Relaxed structures: P-3m1 Ag2F(10-10) on P63mc InN(10-10)

5 cells of Ag2F(10-10) on 4 of InN(10-10), with [0001] along [0001]; the film is strained by +0.2% and −4.6% in the plane and +2.7% along its normal. The learned potential PET-MAD placed the film on the substrate, for up to three pairs of terminations. DFT then relaxed up to 6 Å on each side of the interface, with the rest of the substrate held and the rest of the film rigid, and the same atoms of each slab alone.

The interface (50 Ag, 25 F, 64 In and 64 N atoms), relaxed in r2SCAN+rVV10:
203
Lattice="0 5.723 0 -14.1617 0 0 0 0 50.4" pbc="T T F"
N -12.393 3.538 7.003
N -8.852 3.538 7.003
N -5.312 3.538 7.003
N -1.771 3.538 7.003
In -12.393 5.551 7.292
In -8.853 5.551 7.292
In -5.313 5.551 7.292
In -1.772 5.551 7.292
In -10.621 2.881 7.934
In -7.081 2.881 7.934
In -3.541 2.881 7.934
In 0 2.881 7.934
N -10.623 0.724 8.018
N -7.083 0.724 8.018
N -3.542 0.724 8.018
N -0.002 0.724 8.018
N -10.622 3.559 10.051
N -7.081 3.559 10.051
N -3.541 3.559 10.051
N -0.001 3.559 10.051
In -10.622 5.714 10.119
In -7.082 5.714 10.119
In -3.542 5.714 10.119
In -0.001 5.714 10.119
N -12.393 0.715 11.079
N -8.852 0.715 11.079
N -5.312 0.715 11.079
N -1.772 0.715 11.079
In -12.392 2.888 11.068
In -8.851 2.888 11.068
In -5.311 2.888 11.068
In -1.771 2.888 11.068
In -12.391 0.011 13.124
In -8.851 0.011 13.124
In -5.311 0.011 13.124
In -1.77 0.011 13.124
N -12.391 3.566 13.124
N -8.851 3.566 13.124
N -5.311 3.566 13.124
N -1.77 3.566 13.124
N -10.621 0.705 14.146
N -7.081 0.705 14.146
N -3.54 0.705 14.146
N 0 0.705 14.146
In -10.621 2.872 14.146
In -7.081 2.872 14.146
In -3.54 2.872 14.146
In 0 2.872 14.146
In -10.621 0.011 16.19
In -7.081 0.011 16.19
In -3.54 0.011 16.19
In 0 0.011 16.19
N -10.621 3.566 16.19
N -7.081 3.566 16.19
N -3.54 3.566 16.19
N 0 3.566 16.19
N -12.391 0.705 17.212
N -8.851 0.705 17.212
N -5.311 0.705 17.212
N -1.77 0.705 17.212
In -12.391 2.872 17.212
In -8.851 2.872 17.212
In -5.311 2.872 17.212
In -1.77 2.872 17.212
In -12.391 0.011 19.256
In -8.851 0.011 19.256
In -5.311 0.011 19.256
In -1.77 0.011 19.256
N -12.391 3.566 19.256
N -8.851 3.566 19.256
N -5.311 3.566 19.256
N -1.77 3.566 19.256
N -10.621 0.705 20.278
N -7.081 0.705 20.278
N -3.54 0.705 20.278
N 0 0.705 20.278
In -10.621 2.872 20.278
In -7.081 2.872 20.278
In -3.54 2.872 20.278
In 0 2.872 20.278
In -10.621 0.011 22.322
In -7.081 0.011 22.322
In -3.54 0.011 22.322
In 0 0.011 22.322
N -10.621 3.566 22.322
N -7.081 3.566 22.322
N -3.54 3.566 22.322
N 0 3.566 22.322
N -12.391 0.705 23.344
N -8.851 0.705 23.344
N -5.311 0.705 23.344
N -1.77 0.705 23.344
In -12.391 2.872 23.344
In -8.851 2.872 23.344
In -5.311 2.872 23.344
In -1.77 2.872 23.344
In -12.393 0.011 25.385
In -8.851 0.011 25.385
In -5.316 0.015 25.383
In -1.765 0.015 25.383
N -12.4 3.564 25.395
N -8.843 3.564 25.395
N -5.313 3.572 25.384
N -1.769 3.572 25.384
N -14.154 0.706 26.401
N -10.622 0.699 26.408
N -7.089 0.707 26.398
N -3.541 0.717 26.361
In -10.621 2.864 26.384
In -7.064 2.871 26.413
In -3.541 2.875 26.398
In -0.018 2.87 26.413
In -3.541 0.02 28.409
N -10.621 3.565 28.446
N -3.543 3.595 28.428
In -7.078 0.009 28.45
In -0.003 0.008 28.453
N -7.041 3.577 28.473
N -0.043 3.576 28.474
In -10.623 5.715 28.452
N -5.306 0.731 29.367
N -1.776 0.73 29.37
In -12.419 2.839 29.351
In -8.824 2.839 29.355
N -12.377 0.711 29.479
N -8.867 0.712 29.469
In -5.254 2.852 29.51
In -1.833 2.852 29.506
F -3.556 2.818 31.13
Ag -5.015 0.227 31.428
Ag -2.108 0.235 31.43
Ag -13.438 0.484 31.449
Ag -7.854 0.464 31.448
Ag -10.646 0.683 31.424
F -6.367 2.839 31.365
F -0.753 2.843 31.375
F -12.058 2.997 31.428
F -9.231 2.988 31.425
Ag -13.51 4.003 33.024
Ag -7.781 3.99 33.028
Ag -10.645 4.134 32.969
Ag -4.958 3.845 33.061
Ag -2.175 3.85 33.06
Ag -3.565 0.398 33.852
Ag -12.071 0.54 33.931
Ag -9.219 0.537 33.929
Ag -6.386 0.452 33.886
Ag -0.745 0.458 33.891
F -10.644 2.375 34.623
F -4.967 2.206 34.721
F -2.163 2.21 34.722
F -13.494 2.308 34.699
F -7.795 2.302 34.703
Ag -6.389 4.027 35.677
Ag -3.565 4.014 35.683
Ag -0.741 4.028 35.676
Ag -12.062 4.053 35.655
Ag -9.228 4.052 35.656
Ag -10.645 0.544 36.55
Ag -13.484 0.532 36.559
Ag -7.807 0.531 36.56
Ag -4.977 0.518 36.566
Ag -2.153 0.518 36.566
F -12.061 2.294 37.438
F -9.228 2.294 37.438
F -6.396 2.294 37.438
F -3.564 2.294 37.438
F -0.731 2.294 37.438
Ag -13.477 4.053 38.3
Ag -10.645 4.053 38.3
Ag -7.813 4.053 38.3
Ag -4.98 4.053 38.3
Ag -2.148 4.053 38.3
Ag -12.064 0.572 39.221
Ag -9.231 0.572 39.221
Ag -6.399 0.572 39.221
Ag -3.567 0.572 39.221
Ag -0.734 0.572 39.221
F -13.471 2.101 40.374
F -10.639 2.101 40.374
F -7.807 2.101 40.374
F -4.974 2.101 40.374
F -2.142 2.101 40.374
Ag -12.064 4.019 40.796
Ag -9.232 4.019 40.796
Ag -6.399 4.019 40.796
Ag -3.567 4.019 40.796
Ag -0.735 4.019 40.796
Ag -13.486 0.292 42.16
Ag -10.654 0.292 42.16
Ag -7.821 0.292 42.16
Ag -4.989 0.292 42.16
Ag -2.157 0.292 42.16
Ag -13.479 3.496 43.169
Ag -10.647 3.496 43.169
Ag -7.815 3.496 43.169
Ag -4.982 3.496 43.169
Ag -2.15 3.496 43.169
F -12.061 1.696 43.397
F -9.229 1.696 43.397
F -6.396 1.696 43.397
F -3.564 1.696 43.397
F -0.732 1.696 43.397

The strained slab of P-3m1 Ag2F(10-10) alone (50 Ag and 25 F atoms), relaxed in r2SCAN+rVV10:
75
Lattice="0 5.723 0 -14.1617 0 0 0 0 25.6" pbc="T T F"
F -12.069 2.916 6.824
F -9.237 2.916 6.824
F -6.405 2.916 6.824
F -3.572 2.916 6.823
F -0.74 2.916 6.823
Ag -13.485 1.107 7.073
Ag -10.652 1.107 7.074
Ag -7.82 1.107 7.074
Ag -4.988 1.107 7.074
Ag -2.155 1.107 7.073
Ag -13.485 4.314 8.071
Ag -10.653 4.314 8.071
Ag -7.821 4.314 8.071
Ag -4.988 4.314 8.071
Ag -2.156 4.314 8.071
Ag -12.068 0.587 9.431
Ag -9.235 0.587 9.431
Ag -6.403 0.587 9.431
Ag -3.571 0.587 9.431
Ag -0.738 0.587 9.431
F -13.482 2.514 9.871
F -10.649 2.514 9.871
F -7.817 2.514 9.871
F -4.985 2.514 9.871
F -2.152 2.514 9.871
Ag -12.063 4.051 10.991
Ag -9.231 4.051 10.991
Ag -6.398 4.051 10.991
Ag -3.566 4.051 10.991
Ag -0.734 4.051 10.991
Ag -13.48 0.535 11.941
Ag -10.648 0.535 11.941
Ag -7.815 0.535 11.941
Ag -4.983 0.535 11.941
Ag -2.151 0.535 11.941
F -12.057 2.304 12.797
F -9.225 2.304 12.797
F -6.393 2.304 12.797
F -3.56 2.304 12.797
F -0.728 2.304 12.797
Ag -13.474 4.062 13.659
Ag -10.642 4.062 13.659
Ag -7.809 4.062 13.659
Ag -4.977 4.062 13.659
Ag -2.145 4.062 13.659
Ag -12.06 0.581 14.58
Ag -9.228 0.581 14.58
Ag -6.396 0.581 14.58
Ag -3.563 0.581 14.58
Ag -0.731 0.581 14.58
F -13.468 2.111 15.733
F -10.636 2.111 15.733
F -7.803 2.111 15.733
F -4.971 2.111 15.733
F -2.139 2.111 15.733
Ag -12.061 4.029 16.155
Ag -9.228 4.029 16.155
Ag -6.396 4.029 16.155
Ag -3.564 4.029 16.155
Ag -0.731 4.029 16.155
Ag -13.483 0.302 17.52
Ag -10.65 0.302 17.52
Ag -7.818 0.302 17.52
Ag -4.986 0.302 17.52
Ag -2.154 0.302 17.52
Ag -13.476 3.506 18.528
Ag -10.644 3.506 18.528
Ag -7.811 3.506 18.528
Ag -4.979 3.506 18.528
Ag -2.147 3.506 18.528
F -12.058 1.705 18.756
F -9.225 1.705 18.756
F -6.393 1.705 18.756
F -3.561 1.705 18.756
F -0.728 1.705 18.756
